Relaxed structures: Fm-3m Au(111) on P-62m Pt2Ge(10-10)

10 cells of Au(111) on 3 of Pt2Ge(10-10), with [2-31] along [1-213]; the film is strained by +2.2% and −4.5% in the plane and +1.6% along its normal. The learned potential PET-MAD placed the film on the substrate, for up to three pairs of terminations. DFT then relaxed up to 6 Å on each side of the interface, with the rest of the substrate held and the rest of the film rigid, and the same atoms of each slab alone.

The interface (Au50Ge18Pt36), relaxed in r2SCAN+rVV10:
104
Lattice="3.548 6.7115 0 -7.0961 6.7115 0 0 0 35.84" pbc="T T F"
Pt -0.036 1.505 7.039
Ge -5.357 6.393 7.02
Ge -1.809 6.393 7.02
Ge 1.739 6.393 7.02
Pt -3.584 8.217 7.039
Pt -0.036 8.217 7.039
Pt -1.81 3.821 7.377
Pt 1.738 3.821 7.377
Pt -1.81 10.533 7.377
Pt -3.586 5.72 8.716
Pt -0.038 5.72 8.716
Pt -3.586 12.432 8.716
Ge -0.033 3.205 8.99
Ge -3.581 9.917 8.99
Ge -0.033 9.917 8.99
Pt -5.36 7.998 9.169
Pt -1.812 7.998 9.169
Pt 1.736 7.998 9.169
Pt -1.809 4.239 10.62
Pt 1.739 4.239 10.62
Pt -1.809 10.95 10.62
Ge -5.245 6.584 11.05
Ge -1.697 6.584 11.05
Ge 1.851 6.584 11.05
Pt -0.019 2.062 11.257
Pt -3.567 8.774 11.257
Pt -0.019 8.774 11.257
Pt -3.55 5.445 12.53
Pt 0.012 5.449 12.544
Pt -3.538 12.148 12.546
Ge -1.753 3.205 12.798
Ge -1.757 9.946 12.811
Ge -5.269 9.968 12.832
Pt -5.367 7.608 13.287
Pt -1.814 7.594 13.293
Pt 1.806 7.574 13.314
Pt -1.784 4.714 14.626
Pt 1.783 4.748 14.692
Pt -1.776 11.433 14.669
Ge -3.584 6.55 14.873
Ge -0.009 6.561 14.886
Pt 0.007 9.098 14.899
Pt 0.044 2.395 15.031
Pt -3.601 9.112 15
Ge -3.529 13.276 14.971
Pt -1.841 7.285 16.506
Pt -5.271 7.253 16.6
Pt 1.74 7.268 16.581
Ge -1.799 3.043 16.662
Ge -1.756 9.747 16.662
Pt -0.073 4.824 16.821
Ge -5.35 9.784 16.824
Pt -3.534 4.811 16.858
Pt -3.526 11.49 16.886
Au -0.146 6.97 18.715
Au -5.147 5.609 18.973
Au 2.664 6.264 19.047
Au -3.046 7.54 18.985
Au -1.603 2.232 19.084
Au -5.899 8.287 19.085
Au -0.88 9.618 19.089
Au -2.101 4.951 19.157
Au -3.685 10.213 19.292
Au 0.65 4.27 19.353
Au -3.517 6.008 21.45
Au 1.43 7.352 21.44
Au -1.37 8.02 21.412
Au -2.796 3.325 21.49
Au -6.343 6.678 21.461
Au -4.193 8.669 21.539
Au -2.033 10.726 21.532
Au 0.035 2.63 21.553
Au 2.22 4.694 21.605
Au -0.669 5.373 21.565
Au -0.463 1.09 23.912
Au -1.173 3.775 23.912
Au -4.011 4.446 23.912
Au 0.956 5.788 23.912
Au -1.882 6.46 23.912
Au -4.721 7.131 23.912
Au 0.247 8.473 23.912
Au -2.592 9.144 23.912
Au -5.43 9.815 23.912
Au -3.301 11.829 23.912
Au -1.655 2.211 26.323
Au 0.474 4.224 26.323
Au -2.365 4.895 26.323
Au -5.203 5.566 26.323
Au 2.603 6.237 26.323
Au -0.236 6.909 26.323
Au -3.074 7.58 26.323
Au -5.913 8.251 26.323
Au -0.945 9.593 26.323
Au -3.784 10.264 26.323
Au -0.015 2.653 28.799
Au -2.854 3.324 28.799
Au 2.114 4.666 28.799
Au -0.725 5.337 28.799
Au -3.563 6.008 28.799
Au -6.402 6.679 28.799
Au 1.404 7.351 28.799
Au -1.434 8.022 28.799
Au -4.273 8.693 28.799
Au -2.144 10.706 28.799

The strained slab of Fm-3m Au(111) alone (Au50), relaxed in r2SCAN+rVV10:
50
Lattice="3.548 6.7115 0 -7.0961 6.7115 0 0 0 23.04" pbc="T T F"
Au -1.537 2.201 6.671
Au 0.592 4.214 6.67
Au -2.246 4.886 6.67
Au -5.084 5.557 6.672
Au 2.72 6.228 6.671
Au -0.118 6.899 6.67
Au -2.956 7.57 6.67
Au -5.795 8.241 6.671
Au -0.827 9.584 6.672
Au -3.666 10.255 6.671
Au 0.065 2.645 9.115
Au -2.774 3.316 9.115
Au 2.192 4.658 9.115
Au -0.646 5.33 9.115
Au -3.483 6 9.115
Au -6.322 6.672 9.115
Au 1.483 7.343 9.115
Au -1.355 8.015 9.115
Au -4.193 8.685 9.115
Au -2.065 10.699 9.115
Au -0.451 1.079 11.521
Au -1.161 3.763 11.521
Au -3.999 4.434 11.521
Au 0.968 5.777 11.521
Au -1.87 6.448 11.521
Au -4.709 7.119 11.521
Au 0.258 8.461 11.521
Au -2.58 9.132 11.521
Au -5.418 9.803 11.521
Au -3.29 11.817 11.521
Au -1.643 2.199 13.932
Au 0.486 4.212 13.932
Au -2.353 4.883 13.932
Au -5.191 5.554 13.932
Au 2.615 6.226 13.932
Au -0.224 6.897 13.932
Au -3.062 7.568 13.932
Au -5.901 8.239 13.932
Au -0.933 9.581 13.932
Au -3.772 10.252 13.932
Au -0.003 2.641 16.407
Au -2.842 3.312 16.407
Au 2.126 4.654 16.407
Au -0.713 5.325 16.407
Au -3.551 5.997 16.407
Au -6.39 6.668 16.407
Au 1.416 7.339 16.407
Au -1.423 8.01 16.407
Au -4.261 8.681 16.407
Au -2.132 10.695 16.407
